Relaxed structures: Fm-3m TiN(100) on P63/mmc Ti(10-10)

3 cells of TiN(100) on 2 of Ti(10-10), with [011] along [1-210]; the film is strained by +3.3% and −2.1% in the plane and −0.1% along its normal. The learned potential PET-MAD placed the film on the substrate, for up to three pairs of terminations. DFT then relaxed up to 6 Å on each side of the interface, with the rest of the substrate held and the rest of the film rigid, and the same atoms of each slab alone.

The interface (18 N and 38 Ti atoms), relaxed in r2SCAN+rVV10:
56
Lattice="2.93 0 0 0 9.275 0 0 0 38.4" pbc="T T F"
Ti 2.918 3.482 7.529
Ti 2.918 8.119 7.529
Ti 1.455 1.16 8.33
Ti 1.455 5.798 8.33
Ti 1.459 3.482 9.917
Ti 1.459 8.119 9.917
Ti 2.926 1.164 10.734
Ti 2.926 5.801 10.734
Ti 0 3.478 12.423
Ti 0 8.116 12.423
Ti 1.465 1.159 13.269
Ti 1.465 5.797 13.269
Ti 1.452 8.116 14.84
Ti 1.457 3.478 15.028
Ti 2.92 1.244 15.842
Ti 2.92 5.713 15.843
Ti 2.914 8.116 17.119
Ti 1.431 3.479 18.124
Ti 1.449 0.691 18.316
Ti 1.449 6.267 18.316
N 1.438 3.479 20.235
N 1.441 0.422 20.305
N 1.441 6.536 20.306
Ti 2.907 8.116 20.286
Ti 2.904 1.984 20.428
Ti 2.904 4.973 20.427
Ti 1.439 0.373 22.393
N 2.903 1.928 22.443
Ti 1.438 3.479 22.425
N 2.903 5.029 22.443
Ti 1.439 6.584 22.393
N 2.904 8.116 22.382
N 1.438 0.383 24.52
Ti 2.903 1.927 24.515
N 1.438 3.479 24.527
Ti 2.903 5.03 24.515
N 1.438 6.574 24.52
Ti 2.904 8.116 24.518
Ti 1.438 0.387 26.627
N 2.905 1.932 26.6
Ti 1.438 3.479 26.627
N 2.905 5.024 26.6
Ti 1.438 6.571 26.627
N 2.905 8.116 26.6
N 1.44 0.386 28.723
Ti 2.903 1.931 28.704
N 1.44 3.477 28.723
Ti 2.903 5.023 28.704
N 1.44 6.569 28.723
Ti 2.903 8.115 28.704
Ti 1.439 0.385 30.698
Ti 1.439 3.477 30.698
Ti 1.439 6.568 30.698
N 2.906 1.933 30.871
N 2.906 5.024 30.871
N 2.906 8.116 30.871

The slab of P63/mmc Ti(10-10) alone (20 Ti atoms), relaxed in r2SCAN+rVV10:
20
Lattice="2.93 0 0 0 9.275 0 0 0 24" pbc="T T F"
Ti 2.918 3.482 6.68
Ti 2.918 8.119 6.68
Ti 1.455 1.16 7.481
Ti 1.455 5.798 7.481
Ti 1.459 3.482 9.068
Ti 1.459 8.119 9.068
Ti 2.926 1.164 9.885
Ti 2.926 5.801 9.885
Ti 0 3.478 11.574
Ti 0 8.116 11.574
Ti 1.465 1.159 12.42
Ti 1.465 5.797 12.42
Ti 1.464 3.479 14.107
Ti 1.464 8.117 14.107
Ti 2.929 1.16 14.954
Ti 2.929 5.798 14.954
Ti 2.928 3.478 16.567
Ti 2.928 8.115 16.567
Ti 1.464 1.157 17.399
Ti 1.464 5.795 17.399

The strained slab of Fm-3m TiN(100) alone (18 N and 18 Ti atoms), relaxed in r2SCAN+rVV10:
36
Lattice="2.93 0 0 0 9.275 0 0 0 24" pbc="T T F"
N 1.429 0.389 6.707
N 1.429 3.48 6.707
N 1.429 6.572 6.707
Ti 2.894 1.934 6.872
Ti 2.894 5.026 6.872
Ti 2.894 8.118 6.872
N 2.894 1.935 8.834
N 2.894 5.026 8.834
N 2.894 8.118 8.834
Ti 1.429 0.389 8.893
Ti 1.429 3.48 8.893
Ti 1.429 6.572 8.893
Ti 2.894 1.935 10.937
Ti 2.894 5.026 10.937
Ti 2.894 8.118 10.937
N 1.429 0.389 10.98
N 1.429 3.481 10.98
N 1.429 6.572 10.98
N 2.895 1.934 13.04
N 2.895 5.026 13.04
N 2.895 8.117 13.04
Ti 1.428 0.389 13.067
Ti 1.428 3.481 13.067
Ti 1.428 6.573 13.067
Ti 2.894 1.933 15.145
Ti 2.894 5.025 15.145
Ti 2.894 8.117 15.145
N 1.43 0.388 15.164
N 1.43 3.479 15.164
N 1.43 6.571 15.164
Ti 1.43 0.387 17.138
Ti 1.43 3.478 17.138
Ti 1.43 6.57 17.138
N 2.897 1.935 17.312
N 2.897 5.026 17.312
N 2.897 8.118 17.312
